Relaxed point defects in Tl4S3 (Pnma)

Each is one defect in a periodic cell, named by the atoms that it adds and removes. Nearby atoms may have rearranged, and its site needn't be the most stable one. Unless it was free, the lattice is the bulk crystal's, which may come from another functional.

One Tl vacancy (S36Tl47, charge +1), loosely relaxed in r2SCAN:
83
Lattice="0 12.5164 0 0 0 13.9485 14.2443 0 0" pbc="T T T"
Tl 4.784 1.054 0.121
Tl 4.657 5.169 0.083
Tl 4.719 9.519 0.099
Tl 9.601 7.228 0.225
Tl 1.262 1.08 1.37
Tl 1.144 5.231 1.359
Tl 1.204 9.355 1.358
S 7.543 1.083 1.649
S 13.313 3.145 1.647
S 7.564 5.156 1.553
S 13.28 7.312 1.579
S 7.619 9.608 1.605
S 13.398 11.461 1.657
S 3.992 3.142 2.139
S 4.101 7.354 2.053
S 3.985 11.523 2.187
Tl 11.053 1.033 2.355
Tl 10.992 9.527 2.497
Tl 10.917 5.053 2.57
Tl 6.568 7.315 2.633
Tl 6.452 3.197 2.819
Tl 6.44 11.538 2.877
Tl 13.562 7.3 4.105
Tl 13.639 3.096 4.192
Tl 13.654 11.488 4.221
Tl 3.844 5.289 4.402
Tl 3.859 9.367 4.435
Tl 3.883 1.079 4.516
S 11.113 7.3 4.782
S 11.223 11.436 4.93
S 0.71 1.043 4.982
S 11.217 3.131 4.957
S 0.488 5.234 5.142
S 0.52 9.342 5.128
S 6.408 7.351 5.153
Tl 8.518 1.086 5.342
S 6.281 3.222 5.311
S 6.244 11.443 5.372
Tl 8.43 9.459 5.608
Tl 8.419 5.21 5.658
Tl 11.932 5.268 6.824
Tl 11.868 1.026 6.95
Tl 11.889 9.344 6.857
Tl 2.443 3.146 7.138
Tl 2.411 11.42 7.119
Tl 2.252 7.287 7.159
Tl 5.969 7.403 8.169
S 8.786 1.16 8.261
Tl 6.519 11.859 8.442
Tl 6.433 2.89 8.475
S 13.872 3.092 8.647
S 8.322 9.423 8.647
S 8.199 5.36 8.675
S 13.796 11.436 8.656
S 13.81 7.258 8.806
S 3.131 1.013 9.14
S 3.185 5.222 9.218
S 3.109 9.378 9.221
Tl 10.369 3.294 9.489
Tl 10.482 7.314 9.716
Tl 10.369 11.63 9.723
Tl 0.63 0.995 9.766
Tl 0.668 5.135 9.802
Tl 0.606 9.412 9.81
Tl 7.541 5.33 11.14
Tl 7.59 9.299 11.061
Tl 3.387 3.095 11.33
Tl 3.395 11.498 11.325
Tl 3.126 7.295 11.481
S 6.537 3.097 11.889
S 6.232 7.354 11.919
S 6.68 11.539 11.952
S 9.868 5.021 12.244
S 9.94 9.415 12.232
S 0.68 0.88 12.282
S 0.746 5.041 12.328
S 0.52 9.407 12.343
Tl 12.895 2.985 12.641
Tl 12.931 7.129 12.59
Tl 12.865 11.471 12.742
S 10.464 0.82 13.11
Tl 8.712 2.777 13.261
Tl 8.741 11.44 13.459

One Tl vacancy (S36Tl47, charge -1), relaxed in r2SCAN:
83
Lattice="0 12.5164 0 0 0 13.9485 14.2443 0 0" pbc="T T T"
Tl 4.737 5.14 0.16
Tl 4.749 9.425 0.158
Tl 1.301 1.069 1.32
Tl 1.155 5.275 1.363
Tl 1.162 9.407 1.367
S 13.301 3.179 1.614
S 13.215 7.33 1.616
S 13.289 11.482 1.622
S 7.472 5.162 1.804
S 7.478 9.407 1.814
S 7.688 1.022 2.086
S 3.928 7.294 2.088
S 3.837 3.188 2.184
S 3.822 11.383 2.189
Tl 10.897 1.056 2.545
Tl 10.831 5.213 2.543
Tl 10.844 9.422 2.536
Tl 6.288 3.053 2.792
Tl 6.38 7.284 2.806
Tl 6.275 11.521 2.786
Tl 13.548 3.149 4.118
Tl 13.513 7.316 4.123
Tl 13.554 11.488 4.127
Tl 3.642 1.026 4.38
Tl 3.716 5.198 4.438
Tl 3.74 9.372 4.446
S 11.088 3.136 4.852
S 11.056 7.31 4.853
S 11.093 11.484 4.86
S 0.396 1.061 5.188
S 0.385 5.238 5.181
S 0.398 9.389 5.174
S 6.208 7.267 5.331
S 6.059 3.107 5.355
S 6.062 11.433 5.353
Tl 8.194 1.009 5.5
Tl 8.229 5.125 5.548
Tl 8.249 9.422 5.514
Tl 11.877 1.06 6.834
Tl 11.88 5.226 6.833
Tl 11.898 9.395 6.836
Tl 2.376 3.127 7.089
Tl 2.345 7.289 7.104
Tl 2.381 11.45 7.087
Tl 6.006 3.149 8.323
Tl 6.026 7.33 8.301
Tl 6.014 11.505 8.318
S 8.147 1.06 8.576
S 8.159 5.234 8.566
S 8.152 9.402 8.568
S 13.838 3.121 8.778
S 13.829 7.288 8.809
S 13.841 11.455 8.77
S 3.185 1.036 9.042
S 3.196 5.191 9.082
S 3.187 9.387 9.08
Tl 10.539 3.136 9.557
Tl 10.545 7.306 9.557
Tl 10.544 11.489 9.563
Tl 0.73 1.025 9.779
Tl 0.739 5.196 9.803
Tl 0.733 9.377 9.812
Tl 7.833 1.052 11.079
Tl 7.83 5.214 11.074
Tl 7.846 9.418 11.077
Tl 3.41 3.072 11.438
Tl 3.427 7.285 11.39
Tl 3.453 11.498 11.409
S 10.293 1.053 11.851
S 10.28 5.226 11.854
S 10.294 9.391 11.859
S 6.716 3.137 12.119
S 6.725 7.32 12.099
S 6.742 11.49 12.147
S 0.99 1.005 12.291
S 1.019 5.184 12.317
S 1.019 9.362 12.322
Tl 13.11 3.086 12.588
Tl 13.123 7.265 12.571
Tl 13.111 11.439 12.592
Tl 9.373 3.14 13.815
Tl 9.402 7.316 13.817
Tl 9.387 11.495 13.826

One Tl vacancy (S36Tl47, charge -3), relaxed in r2SCAN:
83
Lattice="0 12.5164 0 0 0 13.9485 14.2443 0 0" pbc="T T T"
Tl 4.851 5.14 0.041
Tl 4.883 9.453 0.056
Tl 1.168 1.084 1.347
Tl 1.141 5.224 1.344
Tl 1.14 9.45 1.333
S 13.236 7.329 1.607
S 13.231 3.161 1.656
S 13.229 11.503 1.667
S 7.416 1.033 1.804
S 7.466 5.209 1.822
S 7.474 9.388 1.866
S 3.901 3.093 2.059
S 3.873 7.29 2.122
S 3.906 11.495 2.074
Tl 10.839 1.048 2.437
Tl 10.808 5.184 2.492
Tl 10.835 9.449 2.474
Tl 6.331 7.291 2.845
Tl 6.339 3.137 2.884
Tl 6.337 11.467 2.916
Tl 13.497 7.315 4.127
Tl 13.508 3.104 4.178
Tl 13.513 11.523 4.193
Tl 3.728 1.041 4.384
Tl 3.65 5.211 4.365
Tl 3.65 9.371 4.365
S 11.04 7.309 4.821
S 11.053 3.108 4.882
S 11.055 11.493 4.887
S 0.566 1.058 5.036
S 0.376 5.229 5.17
S 0.387 9.389 5.17
Tl 8.316 1.033 5.348
S 6.104 3.139 5.391
S 6.04 7.266 5.375
S 6.082 11.42 5.422
Tl 8.177 9.353 5.632
Tl 8.188 5.193 5.651
Tl 11.808 5.213 6.869
Tl 11.796 9.4 6.877
Tl 11.628 1.043 6.978
Tl 2.383 3.116 7.093
Tl 2.329 7.283 7.114
Tl 2.398 11.452 7.085
S 8.746 1.093 8.176
Tl 5.994 7.325 8.385
Tl 6.456 2.865 8.602
S 8.173 5.305 8.63
S 8.162 9.353 8.62
Tl 6.475 11.817 8.576
S 13.839 3.135 8.771
S 13.868 7.281 8.808
S 13.822 11.441 8.766
S 3.127 1.017 9.043
S 3.197 5.188 9.045
S 3.177 9.385 9.041
Tl 10.551 7.306 9.691
Tl 10.497 11.608 9.745
Tl 0.675 1.021 9.82
Tl 10.501 3.029 9.751
Tl 0.748 5.172 9.838
Tl 0.726 9.399 9.832
Tl 7.792 9.413 11.15
Tl 7.798 5.224 11.163
Tl 3.521 3.098 11.277
Tl 3.504 11.459 11.298
Tl 3.382 7.299 11.439
S 6.677 3.144 11.942
S 10.689 1.038 11.968
S 10.245 5.269 11.995
S 10.246 9.345 11.97
S 6.683 11.482 11.975
S 6.729 7.318 12.216
S 0.865 1.009 12.321
S 1.138 5.255 12.328
S 1.101 9.301 12.324
Tl 12.946 3.077 12.608
Tl 13.172 7.256 12.567
Tl 12.939 11.464 12.626
Tl 9.147 2.925 13.596
Tl 9.158 11.672 13.607
Tl 4.976 1.023 13.935
Tl 9.38 7.319 13.901

One Tl vacancy (S36Tl47, charge -2, atomic moments summing to 0.7 μB), relaxed in r2SCAN:
83
Lattice="0 12.5164 0 0 0 13.9485 14.2443 0 0" pbc="T T T"
Tl 4.828 5.153 0.048
Tl 4.865 9.444 0.068
Tl 1.134 9.441 1.347
Tl 1.166 1.083 1.363
Tl 1.129 5.229 1.359
S 13.229 3.159 1.647
S 13.227 7.327 1.605
S 13.233 11.503 1.66
S 7.439 1.035 1.778
S 7.479 5.219 1.796
S 7.498 9.389 1.847
S 3.935 3.096 2.064
S 3.932 11.498 2.081
S 3.893 7.297 2.151
Tl 10.853 1.046 2.418
Tl 10.809 5.182 2.496
Tl 10.839 9.45 2.482
Tl 6.355 7.295 2.842
Tl 6.376 3.144 2.869
Tl 6.368 11.469 2.899
Tl 13.499 7.313 4.126
Tl 13.517 3.103 4.172
Tl 13.526 11.521 4.189
Tl 3.746 1.049 4.386
Tl 3.665 5.212 4.366
Tl 3.671 9.387 4.374
S 11.044 7.304 4.826
S 11.062 3.1 4.87
S 11.068 11.492 4.878
S 0.574 1.058 5.025
S 0.385 5.225 5.159
S 0.395 9.386 5.162
Tl 8.353 1.031 5.363
S 6.153 3.141 5.372
S 6.088 7.281 5.37
S 6.12 11.439 5.403
Tl 8.208 9.366 5.636
Tl 8.222 5.205 5.652
Tl 11.822 5.208 6.863
Tl 11.816 9.398 6.87
Tl 11.643 1.042 6.954
Tl 2.356 3.119 7.097
Tl 2.31 7.285 7.117
Tl 2.375 11.45 7.089
S 8.742 1.084 8.204
Tl 5.993 7.31 8.368
Tl 6.444 2.863 8.57
S 8.186 5.293 8.642
S 8.16 9.349 8.633
Tl 6.458 11.806 8.55
S 13.825 3.127 8.778
S 13.855 7.279 8.804
S 13.819 11.444 8.764
S 3.129 1.018 9.047
S 3.171 9.382 9.048
S 3.187 5.194 9.054
Tl 10.537 7.307 9.721
Tl 0.678 1.018 9.824
Tl 10.467 3.011 9.785
Tl 0.734 5.171 9.838
Tl 0.716 9.394 9.833
Tl 10.471 11.602 9.754
Tl 7.747 9.408 11.146
Tl 7.758 5.225 11.159
Tl 3.522 3.098 11.274
Tl 3.509 11.455 11.289
Tl 3.372 7.295 11.442
S 10.591 1.033 11.983
S 6.653 3.155 11.979
S 10.215 5.245 11.992
S 10.209 9.381 11.978
S 6.665 11.476 12.008
S 6.716 7.317 12.226
S 0.879 1.007 12.326
S 1.106 5.242 12.333
S 1.078 9.303 12.327
Tl 12.984 3.083 12.61
Tl 13.172 7.254 12.569
Tl 12.978 11.451 12.628
Tl 9.115 2.943 13.586
Tl 9.118 11.671 13.576
Tl 4.952 1.025 13.939
Tl 9.386 7.321 13.883

One S vacancy (S35Tl48, charge +2), relaxed in r2SCAN:
83
Lattice="0 12.5164 0 0 0 13.9485 14.2443 0 0" pbc="T T T"
Tl 4.815 5.196 0.138
Tl 4.896 1.028 0.173
Tl 4.852 9.39 0.154
Tl 1.189 1.093 1.39
Tl 1.166 5.284 1.376
Tl 1.166 9.424 1.383
S 13.296 3.173 1.618
S 13.262 7.346 1.607
S 13.29 11.519 1.625
S 7.563 5.22 1.803
S 7.565 9.392 1.839
S 7.609 1.035 2.009
S 3.972 3.117 2.112
S 3.974 11.475 2.128
S 3.998 7.31 2.155
Tl 10.958 1.067 2.474
Tl 10.852 5.205 2.546
Tl 10.856 9.442 2.543
Tl 6.419 3.185 2.86
Tl 6.466 7.297 2.878
Tl 6.412 11.426 2.899
Tl 13.585 3.168 4.123
Tl 13.551 7.323 4.113
Tl 13.573 11.481 4.131
Tl 3.774 1.059 4.419
Tl 3.722 5.236 4.384
Tl 3.723 9.372 4.403
S 11.132 3.129 4.871
S 11.101 7.315 4.867
S 11.122 11.485 4.884
S 0.439 1.058 5.171
S 0.452 5.247 5.163
S 0.456 9.391 5.156
Tl 8.335 1.064 5.347
S 6.159 3.16 5.377
S 6.175 7.31 5.389
S 6.169 11.517 5.413
Tl 8.285 5.217 5.687
Tl 8.279 9.407 5.685
Tl 11.952 5.24 6.821
Tl 11.967 9.382 6.835
Tl 11.983 1.059 6.854
Tl 2.227 3.098 7.066
Tl 2.403 7.291 7.097
Tl 2.225 11.48 7.065
Tl 5.696 3.209 8.303
Tl 6 7.263 8.362
Tl 5.674 11.313 8.351
S 8.029 5.063 8.675
S 8.029 9.474 8.664
S 13.886 3.121 8.791
S 13.923 7.289 8.766
S 13.899 11.454 8.781
S 3.213 1.03 9.061
S 3.279 5.178 9.062
S 3.281 9.397 9.073
Tl 10.441 7.284 9.604
Tl 10.602 11.287 9.646
Tl 10.603 3.276 9.652
Tl 0.756 1.025 9.837
Tl 0.782 5.201 9.814
Tl 0.777 9.366 9.821
Tl 7.351 1.051 10.473
Tl 7.721 5.171 11.182
Tl 7.718 9.407 11.168
S 9.948 1.028 11.425
Tl 3.463 7.278 11.399
Tl 3.416 3.084 11.455
Tl 3.399 11.465 11.476
S 10.228 5.214 11.865
S 10.223 9.369 11.862
S 6.635 3.141 12.243
S 6.674 7.293 12.207
S 6.611 11.45 12.193
S 1.037 1.02 12.345
S 1.046 5.169 12.323
S 1.057 9.37 12.324
Tl 13.15 3.094 12.591
Tl 13.151 7.262 12.576
Tl 13.156 11.435 12.604
Tl 9.284 2.924 13.602
Tl 9.261 11.667 13.593
Tl 9.407 7.304 13.842

One S vacancy (S35Tl48, charge -2), relaxed in r2SCAN:
83
Lattice="0 12.5164 0 0 0 13.9485 14.2443 0 0" pbc="T T T"
Tl 4.914 1.021 0.02
Tl 4.852 5.254 0.134
Tl 4.859 9.328 0.162
Tl 1.166 1.075 1.374
S 7.558 4.927 1.402
Tl 1.223 5.256 1.375
Tl 1.234 9.4 1.369
S 7.566 9.663 1.442
S 13.215 3.165 1.638
S 13.29 7.328 1.626
S 13.22 11.486 1.643
S 7.473 1.032 1.778
S 3.929 3.062 1.986
S 3.935 11.527 2.022
S 4.039 7.288 2.144
Tl 10.862 1.054 2.524
Tl 10.841 9.428 2.547
Tl 10.787 5.203 2.606
Tl 6.384 3.149 2.768
Tl 6.391 11.444 2.807
Tl 6.773 7.282 3.028
Tl 13.535 3.142 4.146
Tl 13.553 7.325 4.118
Tl 13.541 11.478 4.153
Tl 3.731 1.04 4.317
Tl 3.692 5.243 4.329
Tl 3.691 9.318 4.332
S 11.084 3.144 4.921
S 11.087 7.318 4.851
S 11.081 11.479 4.894
S 0.48 1.053 5.093
S 0.373 5.234 5.218
S 0.369 9.395 5.241
S 6.111 3.179 5.27
S 6.111 11.394 5.307
Tl 8.301 1.045 5.391
Tl 7.843 5.472 5.702
Tl 7.824 9.076 5.725
S 5.421 7.262 5.991
Tl 11.948 5.282 6.819
Tl 11.838 9.36 6.81
Tl 11.853 1.038 6.903
Tl 2.527 7.293 7.032
Tl 2.44 3.132 7.108
Tl 2.439 11.447 7.103
S 8.464 1.093 8.302
Tl 6.232 11.71 8.445
Tl 6.196 2.961 8.453
S 8.121 5.264 8.628
S 8.187 9.421 8.615
Tl 5.802 7.323 8.745
S 13.899 3.099 8.765
S 13.882 11.467 8.787
S 13.679 7.284 9.015
S 3.234 1.025 9.096
S 3.183 5.236 9.112
S 3.184 9.358 9.103
Tl 10.354 3.407 9.231
Tl 10.419 11.266 9.346
Tl 10.484 7.31 9.636
Tl 0.781 1.021 9.827
Tl 0.725 5.197 9.808
Tl 0.73 9.363 9.802
Tl 8.68 1.069 11.169
Tl 7.782 5.197 11.178
Tl 7.786 9.415 11.153
Tl 3.494 3.12 11.407
Tl 3.507 11.429 11.41
Tl 3.357 7.289 11.516
S 6.703 3.031 11.849
S 6.719 11.587 11.843
S 10.257 5.151 11.891
S 10.26 9.436 11.894
S 1.012 1.005 12.344
S 0.919 5.135 12.347
S 6.798 7.314 12.278
S 0.957 9.373 12.344
Tl 13.089 3.068 12.587
Tl 13.066 7.265 12.558
Tl 13.111 11.427 12.59
Tl 9.204 3.095 13.848
Tl 9.132 11.523 13.836
Tl 9.443 7.308 13.857

One S vacancy (S35Tl48, charge -4), relaxed in r2SCAN:
83
Lattice="0 12.5164 0 0 0 13.9485 14.2443 0 0" pbc="T T T"
Tl 9.424 7.319 0
Tl 4.707 1.022 0.093
Tl 4.597 5.245 0.142
Tl 4.727 9.343 0.172
Tl 0.962 1.012 1.307
Tl 0.995 9.52 1.344
S 13.096 11.458 1.401
S 7.348 1.038 1.632
S 13.203 3.079 1.647
Tl 1.001 5.128 1.555
S 13.235 7.348 1.622
S 7.535 5.274 1.928
S 7.459 9.346 1.864
S 3.884 3.121 2.086
S 3.88 11.489 2.111
S 3.878 7.273 2.312
Tl 10.998 1.029 2.408
Tl 10.957 5.072 2.585
Tl 10.95 9.57 2.553
Tl 6.365 3.153 2.772
Tl 6.354 11.469 2.806
Tl 6.35 7.296 2.977
Tl 13.519 7.334 4.168
Tl 14.035 11.838 4.162
Tl 3.728 1.031 4.41
Tl 13.769 2.687 4.45
Tl 3.627 9.391 4.446
Tl 3.654 5.183 4.461
S 11.261 11.587 4.762
S 10.939 3.157 4.863
S 11.039 7.314 4.878
Tl 8.554 1.044 5.044
S 0.425 5.282 5.093
S 6.092 3.078 5.283
S 0.415 9.285 5.284
S 6.027 11.482 5.312
S 6.121 7.343 5.489
Tl 8.319 5.148 5.636
Tl 8.26 9.429 5.635
Tl 12 5.164 6.735
Tl 12 9.54 6.723
Tl 11.656 1.074 6.822
Tl 2.187 7.259 6.99
Tl 2.469 11.448 7.135
Tl 2.474 3.116 7.181
S 8.843 1.058 7.882
Tl 6.406 2.837 8.183
Tl 6.43 11.819 8.177
Tl 5.934 7.303 8.446
S 13.928 3.11 8.718
S 8.08 5.164 8.72
S 8.079 9.441 8.68
S 13.926 11.476 8.679
S 13.878 7.256 8.818
S 3.202 9.418 9.048
S 3.237 1.009 9.148
S 3.223 5.126 9.118
Tl 10.524 3.102 9.583
Tl 10.512 7.304 9.588
Tl 10.532 11.536 9.594
Tl 0.738 1.023 9.82
Tl 0.725 9.392 9.786
Tl 0.746 5.153 9.868
Tl 7.381 1.093 10.872
Tl 7.76 5.202 11.248
Tl 7.759 9.422 11.205
Tl 3.476 3.089 11.399
Tl 3.36 7.293 11.385
Tl 3.469 11.422 11.387
S 10.093 1.066 11.763
S 10.236 5.3 11.94
S 10.228 9.325 11.915
S 6.6 7.322 12.134
S 0.955 1.029 12.321
S 1.001 9.35 12.295
S 1.01 5.177 12.377
S 6.617 11.28 12.449
Tl 12.962 11.47 12.477
S 6.631 3.374 12.554
Tl 13.117 7.263 12.604
Tl 12.992 3.11 12.659
Tl 9.343 3.054 13.8
Tl 9.336 11.585 13.766

One S vacancy (S35Tl48, charge +1, atomic moments summing to 0.7 μB), relaxed in r2SCAN:
83
Lattice="0 12.5164 0 0 0 13.9485 14.2443 0 0" pbc="T T T"
Tl 4.794 5.203 0.136
Tl 4.899 1.026 0.159
Tl 4.827 9.383 0.153
Tl 1.202 1.092 1.391
Tl 1.177 5.284 1.379
Tl 1.18 9.418 1.383
S 13.305 3.173 1.616
S 13.269 7.346 1.605
S 13.304 11.516 1.622
S 7.554 5.222 1.805
S 7.552 9.387 1.839
S 7.605 1.033 2.016
S 3.961 3.114 2.117
S 3.963 11.48 2.139
S 3.971 7.303 2.194
Tl 10.96 1.065 2.463
Tl 10.85 5.206 2.535
Tl 10.855 9.443 2.528
Tl 6.405 3.185 2.855
Tl 6.445 7.295 2.878
Tl 6.399 11.422 2.898
Tl 13.576 3.167 4.124
Tl 13.542 7.324 4.114
Tl 13.566 11.48 4.132
Tl 3.777 1.056 4.437
Tl 3.729 5.227 4.415
Tl 3.728 9.372 4.422
S 11.128 3.133 4.866
S 11.097 7.32 4.857
S 11.121 11.484 4.88
S 0.456 9.391 5.148
S 0.435 1.06 5.165
S 0.45 5.249 5.153
Tl 8.34 1.06 5.325
S 6.172 3.144 5.376
S 6.171 7.3 5.394
S 6.184 11.51 5.416
Tl 8.288 5.214 5.682
Tl 8.284 9.392 5.68
Tl 11.949 5.242 6.827
Tl 11.964 9.385 6.841
Tl 11.984 1.06 6.861
Tl 2.229 3.101 7.062
Tl 2.395 7.288 7.09
Tl 2.232 11.482 7.06
Tl 5.701 3.226 8.306
Tl 6.001 7.27 8.367
Tl 5.688 11.314 8.357
S 8.031 5.074 8.675
S 8.035 9.472 8.662
S 13.885 3.122 8.8
S 13.916 7.287 8.776
S 13.896 11.454 8.791
S 3.209 1.034 9.059
S 3.273 5.181 9.063
S 3.272 9.396 9.063
Tl 10.434 7.286 9.591
Tl 10.595 11.304 9.637
Tl 10.608 3.272 9.651
Tl 0.762 1.026 9.838
Tl 0.788 5.202 9.817
Tl 0.783 9.365 9.819
Tl 7.387 1.055 10.437
Tl 7.727 5.166 11.186
Tl 7.727 9.415 11.171
S 9.993 1.032 11.437
Tl 3.466 7.284 11.401
Tl 3.419 3.085 11.458
Tl 3.408 11.465 11.473
S 10.234 9.368 11.849
S 10.232 5.221 11.862
S 6.64 3.147 12.248
S 6.679 7.296 12.2
S 6.623 11.447 12.2
S 1.026 1.016 12.348
S 1.039 5.17 12.328
S 1.049 9.366 12.325
Tl 13.141 3.092 12.591
Tl 13.139 7.261 12.572
Tl 13.144 11.433 12.601
Tl 9.288 2.922 13.608
Tl 9.27 11.67 13.6
Tl 9.401 7.306 13.841

One interstitial Tl atom (S36Tl49, charge +1), relaxed in r2SCAN:
85
Lattice="0 12.5164 0 0 0 13.9485 14.2443 0 0" pbc="T T T"
Tl 4.793 1.045 0.069
Tl 4.807 5.196 0.083
Tl 4.816 9.374 0.081
Tl 11.962 9.42 0.552
Tl 1.264 1.171 1.383
Tl 1.253 5.147 1.384
Tl 1.383 9.406 1.38
S 13.222 3.147 1.636
S 13.426 7.239 1.687
S 7.427 9.378 1.738
S 13.482 11.57 1.657
S 7.566 1.02 1.804
S 7.55 5.224 1.782
S 3.907 11.495 2.043
S 3.99 3.119 2.061
S 3.91 7.271 2.053
Tl 10.878 1.066 2.559
Tl 10.895 5.206 2.557
Tl 6.444 3.122 2.804
Tl 6.359 7.267 2.8
Tl 6.355 11.493 2.796
Tl 10.301 9.356 3.285
Tl 13.547 3.131 4.14
Tl 13.54 7.302 4.197
Tl 13.542 11.482 4.17
Tl 3.707 1.055 4.389
Tl 3.711 5.18 4.393
Tl 3.694 9.37 4.396
S 11.075 3.134 4.853
S 11.122 11.535 4.997
S 11.123 7.228 5.05
S 0.416 1.056 5.208
S 0.43 5.199 5.202
S 0.395 9.395 5.221
S 6.127 3.101 5.311
S 6.053 7.285 5.315
S 6.046 11.439 5.31
Tl 8.263 1.001 5.556
Tl 8.273 5.196 5.564
Tl 8.029 9.361 5.615
Tl 11.998 1.118 6.908
Tl 12.018 5.13 6.929
Tl 11.998 9.405 6.964
Tl 2.419 3.119 7.112
Tl 2.306 7.309 7.103
Tl 2.319 11.446 7.114
Tl 5.998 3.18 8.27
Tl 5.947 7.301 8.31
Tl 5.959 11.555 8.299
S 8.115 1.092 8.54
S 8.116 5.248 8.547
S 8.103 9.42 8.461
S 13.908 3.116 8.819
S 13.84 7.266 8.859
S 13.846 11.501 8.899
S 3.27 1.008 9.073
S 3.243 5.243 9.068
S 3.152 9.368 9.105
Tl 10.474 7.302 9.467
Tl 10.462 11.507 9.455
Tl 10.538 3.139 9.559
Tl 0.832 1.062 9.828
Tl 0.803 5.19 9.819
Tl 0.715 9.369 9.875
Tl 7.807 1.086 11.042
Tl 7.807 5.213 11.049
Tl 7.742 9.405 10.972
Tl 3.508 3.14 11.347
Tl 3.391 7.306 11.404
Tl 3.42 11.442 11.374
S 10.181 9.415 11.699
S 10.243 1.049 11.826
S 10.248 5.232 11.822
S 6.642 7.318 12.024
S 6.633 11.501 12.012
S 6.721 3.149 12.138
S 1.08 5.15 12.343
S 1.14 1.072 12.355
Tl 13.127 7.034 12.432
S 0.765 9.349 12.394
Tl 13.153 11.697 12.356
Tl 13.182 3.083 12.597
Tl 9.311 7.313 13.729
Tl 9.271 11.498 13.73
Tl 9.469 3.148 13.795

One interstitial Tl atom (S36Tl49, charge -1), relaxed in r2SCAN:
85
Lattice="0 12.5164 0 0 0 13.9485 14.2443 0 0" pbc="T T T"
Tl 4.736 9.379 0.059
Tl 4.704 1.143 0.171
Tl 4.749 5.123 0.165
Tl 11.949 9.432 0.355
Tl 1.28 1.153 1.344
Tl 1.263 5.168 1.366
Tl 1.338 9.412 1.409
S 13.25 3.145 1.591
S 13.377 7.212 1.609
S 7.326 9.394 1.614
S 13.442 11.602 1.585
S 7.475 5.155 1.835
S 7.507 1.124 1.879
S 3.882 7.283 2.114
S 3.874 11.491 2.1
S 3.853 3.13 2.446
Tl 10.88 1.04 2.473
Tl 10.885 5.229 2.479
Tl 6.367 7.273 2.761
Tl 6.358 11.522 2.754
Tl 6.359 3.14 2.992
Tl 10.299 9.35 3.087
Tl 13.546 3.129 4.102
Tl 13.544 7.341 4.136
Tl 13.557 11.449 4.115
Tl 3.8 9.378 4.412
Tl 3.725 1.003 4.538
Tl 3.722 5.26 4.535
S 11.092 3.127 4.82
S 0.617 9.39 4.916
S 11.141 11.498 4.904
S 11.136 7.237 4.951
S 0.43 5.212 5.14
S 0.424 1.047 5.157
S 6.228 7.297 5.287
Tl 8.213 9.409 5.302
S 6.196 11.46 5.285
S 6.152 3.108 5.515
Tl 8.303 1.039 5.669
Tl 8.317 5.172 5.673
Tl 11.99 1.073 6.877
Tl 12.024 5.161 6.902
Tl 11.639 9.385 7.004
Tl 2.409 3.125 7.05
Tl 2.347 7.326 7.087
Tl 2.363 11.398 7.087
S 8.677 9.419 7.933
Tl 6.291 7.565 8.217
Tl 6.259 11.275 8.243
Tl 5.993 3.166 8.466
S 8.089 0.996 8.708
S 8.112 5.301 8.688
S 13.916 3.107 8.792
S 13.896 7.264 8.776
S 13.904 11.481 8.809
S 3.313 1.012 8.981
S 3.276 5.223 9.008
S 3.192 9.354 9.092
Tl 10.453 7.352 9.617
Tl 10.429 11.469 9.59
Tl 10.491 3.128 9.668
Tl 0.874 1.036 9.75
Tl 0.83 5.196 9.763
Tl 0.749 9.359 9.836
Tl 7.167 9.421 10.831
Tl 7.746 1.043 11.219
Tl 7.747 5.251 11.196
Tl 3.493 3.129 11.325
Tl 3.509 7.268 11.339
Tl 3.564 11.471 11.287
S 9.851 9.429 11.642
S 10.214 5.182 11.923
S 10.21 1.107 11.952
S 6.654 3.152 12.182
S 1.156 1.051 12.282
S 1.1 5.131 12.288
S 0.761 9.344 12.346
Tl 13.16 11.701 12.261
Tl 13.142 7.004 12.394
S 6.549 7.071 12.454
S 6.55 11.752 12.499
Tl 13.174 3.066 12.555
Tl 9.198 7.407 13.708
Tl 9.184 11.414 13.738
Tl 9.366 3.155 13.89

One interstitial Tl atom (S36Tl49, charge -3), relaxed in r2SCAN:
85
Lattice="0 12.5164 0 0 0 13.9485 14.2443 0 0" pbc="T T T"
Tl 4.679 1.15 0.144
Tl 12.075 9.326 0.053
Tl 4.715 9.365 0.079
Tl 4.624 5.098 0.187
Tl 1.291 1.137 1.312
Tl 1.359 9.359 1.374
S 13.485 11.556 1.397
S 13.277 3.096 1.617
S 7.313 9.403 1.635
S 13.393 7.253 1.694
S 7.555 1.11 1.893
Tl 1.368 5.146 1.852
S 7.724 5.201 2.073
S 3.865 11.505 2.128
S 3.915 7.289 2.176
Tl 10.874 1.045 2.352
S 3.956 3.116 2.485
Tl 10.933 5.231 2.519
Tl 6.389 7.26 2.781
Tl 6.336 11.542 2.76
Tl 10.359 9.239 2.909
Tl 6.45 3.157 2.99
Tl 13.514 11.444 3.933
Tl 13.486 3.096 4.141
Tl 13.533 7.339 4.232
Tl 3.818 9.353 4.495
S 11.073 11.483 4.608
Tl 3.788 1.059 4.669
Tl 3.799 5.234 4.651
S 11.016 3.112 4.8
S 0.609 9.441 4.821
S 11.105 7.247 4.996
S 0.393 0.977 5.052
S 0.299 5.174 5.281
S 6.198 7.282 5.317
Tl 8.276 9.388 5.287
S 6.221 11.476 5.291
S 6.257 3.095 5.526
Tl 8.378 1.015 5.717
Tl 8.375 5.22 5.683
Tl 11.986 1 6.848
Tl 11.666 9.482 6.918
Tl 11.98 5.154 6.967
Tl 2.236 11.391 7.008
Tl 2.274 3.246 7.116
Tl 2.275 7.246 7.113
S 8.611 9.403 7.953
Tl 6.21 7.545 8.229
Tl 6.201 11.284 8.222
S 13.818 7.53 8.262
S 13.88 2.894 8.432
Tl 5.9 3.205 8.451
S 8.071 5.303 8.709
S 8.019 1.015 8.758
S 13.821 11.508 8.802
S 3.312 0.934 8.892
S 3.082 9.406 9
S 3.034 5.232 9.107
Tl 10.332 11.459 9.535
Tl 0.865 1.056 9.627
Tl 10.459 7.395 9.59
Tl 10.547 3.129 9.731
Tl 0.609 9.307 9.699
Tl 0.307 5.258 9.955
Tl 7.084 9.442 10.84
Tl 7.752 5.269 11.209
Tl 3.531 11.448 11.173
Tl 7.734 1.08 11.27
Tl 3.476 3.205 11.273
Tl 3.416 7.214 11.291
S 9.79 9.449 11.622
S 10.232 5.219 11.914
S 10.219 1.123 11.977
Tl 13.111 11.816 12.12
S 1.185 1.064 12.171
S 0.643 9.293 12.227
S 6.704 3.186 12.276
S 6.543 7.083 12.465
Tl 13.6 3.302 12.641
S 6.57 11.773 12.564
Tl 13.581 6.69 12.682
S 1.759 5.106 12.98
Tl 9.172 7.409 13.716
Tl 9.211 11.401 13.767
Tl 9.426 3.207 13.894
